Relaxed crystal structures

YTl2 (Cmmm), relaxed in r2SCAN:
{"group": "Cmmm", "cell": {"a": 4.692, "b": 14.616, "c": 4.673}, "sites": [["Y", "4i", 0, 0.3468, 0], ["Tl", "2a", 0, 0, 0], ["Tl", "2c", 0.5, 0, 0.5], ["Tl", "4j", 0, 0.1776, 0.5]]}
